Relaxed structures from a DFT study of these cases:
- RuO4 adsorbed on Si(100)-(2×1), with one H on each dimer atom
- the reaction RuO4 → RuO3* + O* (with further changes of bonds, opening one of the surface's Si-Si bonds, with one of its O inserted into a bond of the surface) on Si(100)-(2×1), with one H on each dimer atom
- the reaction Si-H* + RuO4 → Si-(RuO4·H)* on Si(100)-(2×1), with one H on each dimer atom

They can include metastable forms and reference structures, such as a clean host or a free molecule. Learned potentials proposed many of the starting structures, and made any amorphous part.

A slab (H24O4RuSi56), relaxed in r2SCAN+rVV10 with the first 32 atoms held:
85
Lattice="10.8715 0 0 0 10.8715 0 0 0 27.5" pbc="T T F"
H 0.806 0.806 6.006
H 6.239 0.804 6
H 1.912 1.912 6.006
H 7.35 1.914 6
H 3.524 3.524 6.006
H 8.957 3.522 6
H 4.63 4.63 6.006
H 10.068 4.632 6
H 0.804 6.239 6
H 6.242 6.242 6.006
H 7.348 7.348 6.006
H 1.914 7.35 6
H 3.522 8.957 6
H 8.959 8.959 6.006
H 4.632 10.068 6
H 10.066 10.066 6.006
Si 0 0 6.928
Si 5.436 0 6.928
Si 2.718 2.718 6.928
Si 8.154 2.718 6.928
Si 0 5.436 6.928
Si 5.436 5.436 6.928
Si 2.718 8.154 6.928
Si 8.154 8.154 6.928
Si 4.077 1.359 8.287
Si 9.513 1.359 8.287
Si 1.359 4.077 8.287
Si 6.795 4.077 8.287
Si 4.077 6.795 8.287
Si 9.513 6.795 8.287
Si 1.359 9.513 8.287
Si 6.795 9.513 8.287
Si 5.461 2.692 9.644
Si 10.854 2.735 9.623
Si 8.171 5.411 9.629
Si 2.681 5.478 9.648
Si 5.406 8.189 9.646
Si 2.744 10.846 9.649
Si 8.136 0.021 9.659
Si 0.022 8.126 9.652
Si 1.376 1.382 10.905
Si 4.091 4.106 10.89
Si 6.794 6.795 10.9
Si 9.551 9.535 10.946
Si 9.462 4.016 11.035
Si 6.777 1.338 11.101
Si 1.35 6.81 11.118
Si 4.078 9.515 11.111
Si 2.813 2.693 12.205
Si 5.422 5.464 12.219
Si 8.112 8.193 12.221
Si 0.024 0.066 12.256
Si 0.014 5.279 12.385
Si 8.14 2.688 12.489
Si 2.675 8.22 12.528
Si 5.451 10.851 12.551
Si 9.514 6.847 13.488
Si 1.207 3.595 13.633
Si 9.53 1.24 13.735
Si 6.677 4.134 13.668
Si 4.128 6.756 13.685
Si 4.036 1.472 13.765
Si 6.872 9.368 13.804
Si 1.474 9.91 13.758
O 10.739 7.586 14.324
O 1.914 4.587 14.841
Ru 10.812 5.359 14.874
O 8.826 6.202 14.887
Si 4.978 3.23 14.957
Si 5.837 7.635 15.005
Si 8.657 10.33 14.972
Si 2.239 0.782 15.054
Si 10.712 9.062 15.137
Si 3.471 5.085 15.179
Si 7.266 5.724 15.243
Si 0.101 2.231 15.29
O 10.351 3.715 15.776
H 5.47 2.817 16.305
H 5.342 8.102 16.333
H 8.26 10.776 16.34
H 2.717 0.199 16.35
H 10.782 1.54 16.619
H 7.286 5.219 16.639
H 3.444 5.581 16.583
H 0.162 8.783 16.565

A slab (H24O4RuSi56), relaxed in r2SCAN+rVV10 with the first 32 atoms held:
85
Lattice="10.8715 0 0 0 10.8715 0 0 0 27.5" pbc="T T F"
H 0.806 0.806 6.006
H 6.239 0.804 6
H 1.912 1.912 6.006
H 7.35 1.914 6
H 3.524 3.524 6.006
H 8.957 3.522 6
H 4.63 4.63 6.006
H 10.068 4.632 6
H 0.804 6.239 6
H 6.242 6.242 6.006
H 7.348 7.348 6.006
H 1.914 7.35 6
H 3.522 8.957 6
H 8.959 8.959 6.006
H 4.632 10.068 6
H 10.066 10.066 6.006
Si 0 0 6.928
Si 5.436 0 6.928
Si 2.718 2.718 6.928
Si 8.154 2.718 6.928
Si 0 5.436 6.928
Si 5.436 5.436 6.928
Si 2.718 8.154 6.928
Si 8.154 8.154 6.928
Si 4.077 1.359 8.287
Si 9.513 1.359 8.287
Si 1.359 4.077 8.287
Si 6.795 4.077 8.287
Si 4.077 6.795 8.287
Si 9.513 6.795 8.287
Si 1.359 9.513 8.287
Si 6.795 9.513 8.287
Si 0.012 2.714 9.605
Si 5.447 2.703 9.643
Si 8.158 5.437 9.592
Si 2.719 5.45 9.643
Si 5.413 8.157 9.67
Si 10.869 8.178 9.663
Si 2.704 10.858 9.675
Si 8.155 10.866 9.657
Si 9.575 4.134 10.918
Si 6.767 6.715 10.95
Si 1.263 1.316 10.994
Si 4.074 4.06 10.964
Si 1.397 6.846 11.018
Si 9.508 9.533 11.045
Si 6.783 1.329 11.055
Si 4.065 9.517 11.092
Si 2.677 2.671 12.24
Si 8.227 2.788 12.208
Si 5.491 5.309 12.345
Si 0.039 5.47 12.349
Si 8.128 8.056 12.262
Si 10.716 0.125 12.477
Si 2.693 8.165 12.493
Si 5.447 10.862 12.482
Si 1.441 4.099 13.63
Si 3.991 1.399 13.705
Si 4.119 6.674 13.712
Si 9.572 6.85 13.691
Si 6.779 9.314 13.691
Si 1.244 9.607 13.765
Si 6.632 3.985 14.026
Ru 8.951 3.457 14.11
Si 9.339 1.206 14.365
O 0.426 3.23 14.666
O 8.803 5.808 14.771
Si 2.412 0.34 15.016
Si 3.162 4.939 14.959
Si 5.781 7.682 14.999
Si 10.364 8.619 14.991
Si 4.748 3.142 15.062
Si 8.448 10.07 15.09
Si 7.214 5.79 15.344
Si 0.857 1.989 15.725
O 10.323 1.18 15.76
H 2.691 5.358 16.314
H 10.763 8.139 16.348
H 5.289 8.217 16.307
H 3.02 10.661 16.267
H 5.004 2.721 16.471
H 7.997 10.214 16.507
O 7.308 5.445 16.948
H 1.187 2.61 17.032
H 7.02 6.116 17.569

A slab (H24O4RuSi56), relaxed in r2SCAN+rVV10 with the first 32 atoms held:
85
Lattice="10.8715 0 0 0 10.8715 0 0 0 27.5" pbc="T T F"
H 0.806 0.806 6.006
H 6.239 0.804 6
H 1.912 1.912 6.006
H 7.35 1.914 6
H 3.524 3.524 6.006
H 8.957 3.522 6
H 4.63 4.63 6.006
H 10.068 4.632 6
H 0.804 6.239 6
H 6.242 6.242 6.006
H 7.348 7.348 6.006
H 1.914 7.35 6
H 3.522 8.957 6
H 8.959 8.959 6.006
H 4.632 10.068 6
H 10.066 10.066 6.006
Si 0 0 6.928
Si 5.436 0 6.928
Si 2.718 2.718 6.928
Si 8.154 2.718 6.928
Si 0 5.436 6.928
Si 5.436 5.436 6.928
Si 2.718 8.154 6.928
Si 8.154 8.154 6.928
Si 4.077 1.359 8.287
Si 9.513 1.359 8.287
Si 1.359 4.077 8.287
Si 6.795 4.077 8.287
Si 4.077 6.795 8.287
Si 9.513 6.795 8.287
Si 1.359 9.513 8.287
Si 6.795 9.513 8.287
Si 0.011 2.715 9.607
Si 5.446 2.702 9.642
Si 8.16 5.435 9.593
Si 2.717 5.451 9.641
Si 5.413 8.159 9.668
Si 10.869 8.179 9.664
Si 2.705 10.858 9.674
Si 8.156 10.865 9.657
Si 9.573 4.131 10.926
Si 6.771 6.72 10.944
Si 1.266 1.317 10.992
Si 4.072 4.061 10.96
Si 1.398 6.847 11.019
Si 9.508 9.534 11.048
Si 6.777 1.321 11.053
Si 4.064 9.515 11.091
Si 2.68 2.671 12.239
Si 8.212 2.783 12.203
Si 5.487 5.319 12.331
Si 8.13 8.055 12.266
Si 0.04 5.472 12.353
Si 10.72 0.128 12.476
Si 2.695 8.164 12.496
Si 5.447 10.853 12.485
Si 1.449 4.104 13.629
Si 3.994 1.397 13.704
Si 4.128 6.68 13.715
Si 9.577 6.854 13.697
Si 6.779 9.307 13.698
Si 1.246 9.61 13.766
Si 6.636 3.992 13.99
Ru 8.963 3.472 14.092
Si 9.344 1.216 14.355
O 0.43 3.239 14.665
O 8.812 5.806 14.777
Si 2.414 0.343 15.017
Si 4.762 3.147 15.045
Si 3.171 4.941 14.958
Si 5.785 7.679 15.02
Si 10.363 8.628 14.995
Si 8.448 10.083 15.086
Si 7.213 5.785 15.332
Si 0.859 1.994 15.722
O 10.321 1.192 15.757
H 2.704 5.352 16.315
H 5.283 8.221 16.317
H 3.02 10.666 16.27
H 10.763 8.151 16.352
H 5.039 2.732 16.453
H 8 10.236 16.502
O 7.234 5.511 16.949
H 1.186 2.615 17.03
H 7.562 4.655 17.242
